Relaxed structures: Cs2Cu2ZrTe4

In Cs2Cu2ZrTe4, one Zr atom in 4 was replaced by Sc, Lu or Hf. All runs used one cell of 36 atoms, in which the atoms and the lattice relaxed.

Cs2Cu2ZrTe4 (C222), relaxed in r2SCAN:
{"group": "C222", "cell": {"a": 6.291, "b": 15.545, "c": 6.291}, "sites": [["Cs", "4k", 0.25, 0.25, 0.7503], ["Cu", "2b", 0, 0.5, 0], ["Cu", "2d", 0, 0, 0.5], ["Te", "8l", 0.2423, 0.4042, 0.2575], ["Zr", "2a", 0, 0, 0]]}

Cs2Cu2ZrTe4 (C222), relaxed in PBEsol:
{"group": "C222", "cell": {"a": 6.177, "b": 15.186, "c": 6.176}, "sites": [["Cs", "4k", 0.25, 0.25, 0.2472], ["Cu", "2a", 0, 0, 0], ["Cu", "2c", 0, 0.5, 0.5], ["Te", "8l", 0.2388, 0.0974, 0.7388], ["Zr", "2b", 0, 0.5, 0]]}

Cs2Cu2ZrTe4 (C222), relaxed in HISS:
{"group": "C222", "cell": {"a": 6.333, "b": 15.454, "c": 6.332}, "sites": [["Cs", "4k", 0.25, 0.25, 0.2526], ["Cu", "2a", 0, 0, 0], ["Cu", "2c", 0, 0.5, 0.5], ["Te", "8l", 0.2464, 0.0967, 0.7468], ["Zr", "2b", 0, 0.5, 0]]}

Sc substituting for Zr in Cs2Cu2ZrTe4 (C222), 1 in 4, relaxed in r2SCAN:
36
Lattice="3.1601 7.6826 -6.3254 3.1601 -7.6826 -6.3254 -12.6374 0 0.0016" pbc="T T T"
Cu -6.31 0 -12.647
Te -4.799 -1.475 -11.005
Te 1.539 -1.464 -11.016
Te -1.52 1.463 -11.006
Te 4.788 1.47 -11.015
Cu -3.161 -0.005 -9.488
Cu 3.162 0.006 -9.486
Te -1.52 -1.46 -7.953
Te -4.803 1.451 -7.961
Cs -4.758 -3.873 -7.908
Cs 1.603 -3.864 -7.917
Te -7.858 -1.477 -7.948
Te 1.544 1.488 -7.945
Cs -1.597 3.843 -7.929
Cs -7.882 3.894 -7.901
Zr 0.001 -7.679 -6.325
Zr -9.477 0.002 -6.321
Cu -6.318 -0.008 -6.324
Zr -3.159 0.002 -6.327
Cu 0.001 0.011 -6.325
Sc -6.318 7.678 -6.324
Cs -7.878 -3.873 -4.74
Cs -1.601 -3.864 -4.733
Te -4.778 -1.477 -4.701
Te 1.521 -1.46 -4.697
Te -7.833 1.451 -4.687
Te -1.543 1.488 -4.705
Cs 1.599 3.843 -4.721
Cs -4.754 3.894 -4.748
Cu -9.475 -0.005 -3.161
Cu -3.161 0.006 -3.164
Te -7.837 -1.475 -1.643
Te -1.538 -1.464 -1.634
Te -11.116 1.463 -1.643
Te -4.787 1.47 -1.635
Cu -6.326 0 -0.001

Sc substituting for Zr in Cs2Cu2ZrTe4 (C222), 1 in 4, relaxed in PBEsol:
36
Lattice="3.1042 7.4947 -6.2109 3.1042 -7.4947 -6.2109 -12.414 0 0.0013" pbc="T T T"
Cu -6.202 0 -12.419
Te -4.735 -1.461 -10.785
Te 1.488 -1.452 -10.794
Te -1.473 1.456 -10.788
Te 4.726 1.458 -10.793
Cu -3.102 -0.004 -9.316
Cu 3.106 0.005 -9.314
Cs -4.673 -3.775 -7.753
Cs 1.572 -3.769 -7.759
Te -7.697 -1.465 -7.828
Te -1.47 -1.446 -7.835
Te -4.74 1.435 -7.843
Te 1.496 1.474 -7.824
Cs -1.568 3.747 -7.77
Cs -7.742 3.796 -7.744
Zr 0.001 -7.492 -6.211
Zr -9.31 0 -6.206
Cu -6.206 -0.011 -6.21
Zr -3.103 0 -6.214
Cu 0.001 0.013 -6.211
Sc -6.206 7.492 -6.21
Cs -7.74 -3.775 -4.666
Cs -1.571 -3.769 -4.663
Cs 1.57 3.747 -4.651
Cs -4.671 3.796 -4.676
Te -4.715 -1.465 -4.591
Te 1.471 -1.446 -4.586
Te -7.673 1.435 -4.577
Te -1.495 1.474 -4.597
Cu -9.31 -0.004 -3.104
Cu -3.104 0.005 -3.107
Te -7.678 -1.461 -1.635
Te -1.487 -1.452 -1.627
Te -10.939 1.456 -1.632
Te -4.725 1.458 -1.628
Cu -6.211 0 -0.001

Lu substituting for Zr in Cs2Cu2ZrTe4 (C222), 1 in 4, relaxed in r2SCAN:
36
Lattice="3.1668 7.69 -6.3396 3.1668 -7.69 -6.3396 -12.6671 0 0" pbc="T T T"
Cu 6.323 0 -12.676
Te -4.859 -1.494 -10.981
Te 1.547 -1.465 -11.043
Te -1.477 1.481 -10.982
Te 4.791 1.475 -11.044
Cu -3.17 -0.005 -9.493
Cu 3.17 0.007 -9.51
Te -7.876 -1.472 -7.969
Te -1.529 -1.464 -7.963
Te -4.81 1.453 -7.971
Te 1.55 1.483 -7.962
Cs -4.772 -3.879 -7.916
Cs 1.595 -3.855 -7.94
Cs -1.588 3.844 -7.937
Cs -7.902 3.891 -7.922
Zr 0 -7.684 -6.34
Cu -6.334 -0.005 -6.34
Zr -3.168 0 -6.338
Cu 0 0.008 -6.34
Zr 3.168 0 -6.341
Lu -6.334 7.684 -6.34
Cs -7.895 -3.879 -4.763
Cs -4.765 3.891 -4.757
Cs -1.595 -3.855 -4.739
Te -4.791 -1.472 -4.71
Te 1.529 -1.464 -4.716
Te -7.857 1.453 -4.708
Te -1.55 1.483 -4.717
Cs 1.588 3.844 -4.742
Cu -9.497 -0.005 -3.186
Cu -3.17 0.007 -3.169
Te -7.808 -1.494 -1.698
Te -11.191 1.481 -1.697
Te -1.547 -1.465 -1.636
Te -4.791 1.475 -1.635
Cu -6.324 0 -0.003

Lu substituting for Zr in Cs2Cu2ZrTe4 (C222), 1 in 4, relaxed in PBEsol:
36
Lattice="3.1114 7.4965 -6.2251 3.1114 -7.4965 -6.2251 -12.4425 0 0.0015" pbc="T T T"
Cu 6.212 -0.001 -12.447
Te -4.795 -1.48 -10.757
Te 1.497 -1.452 -10.82
Te -1.428 1.469 -10.764
Te 4.731 1.458 -10.819
Cu -3.112 -0.002 -9.322
Cu 3.114 0.004 -9.336
Te -4.748 1.44 -7.852
Cs -4.684 -3.782 -7.759
Cs 1.564 -3.756 -7.78
Te -7.715 -1.463 -7.846
Te -1.477 -1.445 -7.845
Te 1.503 1.471 -7.843
Cs -1.558 3.744 -7.777
Cs -7.76 3.793 -7.765
Zr 0.001 -7.493 -6.225
Zr -9.329 0.001 -6.224
Cu -6.22 -0.01 -6.224
Zr -3.112 0.001 -6.224
Cu 0.001 0.015 -6.225
Lu -6.22 7.488 -6.224
Cs -7.757 -3.782 -4.689
Cs -1.562 -3.756 -4.67
Cs 1.56 3.744 -4.672
Cs -4.681 3.793 -4.683
Te -4.726 -1.463 -4.602
Te 1.479 -1.445 -4.604
Te -7.693 1.44 -4.596
Te -1.501 1.471 -4.606
Cu -9.329 -0.002 -3.126
Cu -3.112 0.004 -3.113
Te -7.646 -1.48 -1.691
Te -11.013 1.469 -1.684
Te -1.495 -1.452 -1.629
Te -4.73 1.458 -1.63
Cu -6.21 -0.001 -0.002

Hf substituting for Zr in Cs2Cu2ZrTe4 (C222), 1 in 4, relaxed in r2SCAN:
36
Lattice="3.143 7.7735 -6.2861 3.143 -7.7735 -6.2861 -12.5722 0 -0.0001" pbc="T T T"
Te -4.746 -1.493 -10.971
Te 1.52 -1.49 -10.952
Te -1.54 1.495 -10.97
Te 4.765 1.488 -10.953
Cu -3.142 0 -9.434
Cu 3.142 0 -9.429
Cs -4.713 -3.882 -7.859
Cs 1.573 -3.889 -7.853
Te -7.81 -1.491 -7.905
Te -1.521 -1.488 -7.908
Te -4.764 1.488 -7.908
Te 1.523 1.492 -7.905
Cs -7.858 3.884 -7.856
Cs -1.574 3.888 -7.856
Cu -6.286 -0.001 -6.286
Zr -3.142 0 -6.287
Cu 0 0.001 -6.286
Zr 3.142 0 -6.285
Cs -7.86 -3.882 -4.713
Cs -1.573 -3.889 -4.719
Te -4.762 -1.491 -4.667
Te 1.521 -1.488 -4.664
Te -7.808 1.488 -4.664
Te -1.523 1.492 -4.667
Cs -4.714 3.884 -4.716
Cs 1.574 3.888 -4.716
Cu -9.43 0 -3.139
Cu -3.142 0 -3.143
Te -7.826 -1.493 -1.602
Te -1.521 -1.49 -1.62
Te -11.032 1.495 -1.602
Te -4.765 1.488 -1.619
Cu -12.568 0 -0.001
Hf -9.429 0.001 0
Cu -6.29 0 0.001
Zr -3.143 -0.001 0

Hf substituting for Zr in Cs2Cu2ZrTe4 (C222), 1 in 4, relaxed in PBEsol:
36
Lattice="3.0862 7.5963 -6.172 3.0862 -7.5963 -6.172 -12.3448 0 0" pbc="T T T"
Te -4.683 -1.485 -10.747
Te 1.471 -1.478 -10.731
Te -1.489 1.486 -10.747
Te 4.701 1.477 -10.732
Cu -3.086 0 -9.263
Cu 3.086 0 -9.258
Te -7.647 -1.479 -7.784
Te -1.472 -1.477 -7.788
Te -4.699 1.477 -7.788
Te 1.473 1.48 -7.784
Cs -4.627 -3.794 -7.701
Cs 1.544 -3.8 -7.696
Cs -7.716 3.794 -7.698
Cs -1.545 3.799 -7.698
Cu -6.172 -0.001 -6.172
Zr -3.085 0 -6.173
Cu 0 0.001 -6.172
Zr 3.085 0 -6.17
Cs -7.718 -3.794 -4.643
Cs -1.544 -3.8 -4.648
Te -4.698 -1.479 -4.56
Te 1.472 -1.477 -4.556
Te -7.646 1.477 -4.556
Te -1.473 1.48 -4.56
Cs -4.629 3.794 -4.646
Cs 1.545 3.799 -4.646
Cu -9.259 0 -3.08
Cu -3.086 0 -3.085
Te -7.661 -1.485 -1.597
Te -1.471 -1.478 -1.613
Te -10.856 1.486 -1.597
Te -4.701 1.477 -1.612
Cu -12.34 0 -0.001
Hf -9.259 0.001 0
Cu -6.177 0 0.001
Zr -3.086 -0.001 0

Hf substituting for Zr in Cs2Cu2ZrTe4 (C222), 1 in 4, relaxed in HSE06:
36
Lattice="3.1717 7.7625 -6.3426 3.1717 -7.7625 -6.3426 -12.6863 0 0.0002" pbc="T T T"
Te -4.771 -1.498 -11.087
Te 1.56 -1.495 -11.075
Te -1.571 1.499 -11.086
Te 4.784 1.495 -11.075
Cu -3.171 0 -9.513
Cu 3.171 0 -9.514
Te -7.904 -1.495 -7.952
Te -1.559 -1.495 -7.953
Te -4.783 1.494 -7.953
Te 1.56 1.496 -7.952
Cs -4.756 -3.879 -7.934
Cs 1.587 -3.883 -7.932
Cs -7.929 3.88 -7.933
Cs -1.588 3.882 -7.933
Cu -6.343 0 -6.342
Zr -3.171 0 -6.343
Cu 0 0 -6.343
Zr 3.171 0 -6.342
Cs -7.93 -3.879 -4.751
Cs -1.587 -3.883 -4.753
Cs -4.757 3.88 -4.752
Cs 1.588 3.882 -4.752
Te -4.782 -1.495 -4.733
Te 1.559 -1.495 -4.732
Te -7.903 1.494 -4.732
Te -1.56 1.496 -4.733
Cu -9.515 0 -3.172
Cu -3.171 0 -3.171
Te -7.915 -1.498 -1.598
Te -1.559 -1.495 -1.61
Te -11.115 1.499 -1.598
Te -4.784 1.495 -1.61
Hf -9.515 0 0
Cu -6.342 0 0
Zr -3.172 0 0
Cu -0.001 0 0

Hf substituting for Zr in Cs2Cu2ZrTe4 (C222), 1 in 4, relaxed in HISS:
36
Lattice="3.1654 7.7282 -6.33 3.1654 -7.7282 -6.33 -12.6611 0 0.0003" pbc="T T T"
Te -4.759 -1.497 -11.069
Te 1.559 -1.494 -11.056
Te -1.571 1.498 -11.069
Te 4.772 1.494 -11.057
Cu -3.165 0 -9.495
Cu 3.165 0 -9.495
Cs -4.747 -3.863 -7.93
Cs 1.584 -3.866 -7.927
Te -7.891 -1.495 -7.932
Te -1.558 -1.494 -7.934
Te -4.771 1.493 -7.934
Te 1.56 1.496 -7.932
Cs -7.913 3.864 -7.928
Cs -1.585 3.865 -7.929
Cu -6.33 -0.001 -6.33
Zr -3.165 0 -6.331
Cu 0 0.001 -6.33
Zr 3.165 0 -6.329
Cs -7.914 -3.863 -4.73
Cs -1.584 -3.866 -4.733
Te -4.77 -1.495 -4.727
Te 1.559 -1.494 -4.726
Te -7.889 1.493 -4.725
Te -1.56 1.496 -4.727
Cs -4.748 3.864 -4.732
Cs 1.585 3.865 -4.731
Cu -9.496 0 -3.165
Cu -3.165 0 -3.165
Te -7.902 -1.497 -1.591
Te -1.559 -1.494 -1.603
Te -11.09 1.498 -1.591
Te -4.772 1.494 -1.603
Hf -9.496 0 0
Cu -6.33 0 0
Zr -3.165 0 0
Cu 0 0 0
